Relaxed structures from a DFT study of gaseous FeCl2(CO)4; name: tetracarbonyldichloroiron

They can include metastable forms and fragments. An ion may have rearranged or come apart. Learned potentials proposed many of the starting structures.

The neutral form of FeCl2(CO)4 (4 C, 2 Cl, 1 Fe and 4 O atoms, singlet), relaxed in ωB97X-D3(BJ):
11
pbc="F F F"
Fe -0.001 0.001 0
Cl -0.448 -0.091 2.225
Cl 0.448 0.091 -2.225
C 0.325 -1.848 -0.012
O 0.521 -2.954 -0.02
C 1.81 0.316 0.377
O 2.894 0.505 0.604
C -1.812 -0.317 -0.378
O -2.895 -0.509 -0.604
C -0.325 1.85 0.012
O -0.518 2.956 0.02

The cation of FeCl2(CO)4 (4 C, 2 Cl, 1 Fe and 4 O atoms, charge +1, doublet), relaxed in ωB97X-D3(BJ):
11
pbc="F F F"
Fe 0 0 0
Cl -0.438 -0.079 2.126
Cl 0.438 0.08 -2.126
C 0.368 -1.907 0.002
O 0.584 -3.001 0.006
C 1.881 0.277 0.396
O 2.961 0.431 0.624
C -1.881 -0.277 -0.396
O -2.961 -0.432 -0.624
C -0.368 1.907 -0.002
O -0.584 3.001 -0.005

The anion of FeCl2(CO)4 (4 C, 2 Cl, 1 Fe and 4 O atoms, charge -1, doublet), relaxed in ωB97X-D3(BJ):
11
pbc="F F F"
Fe 0 0 -0.001
Cl -0.597 0.115 2.537
Cl 0.6 -0.113 -2.537
C 0.187 -1.841 0.077
O 0.305 -2.968 0.108
C 1.782 0.203 0.465
O 2.867 0.328 0.768
C -1.805 -0.199 -0.362
O -2.914 -0.32 -0.565
C -0.164 1.836 -0.18
O -0.26 2.958 -0.309
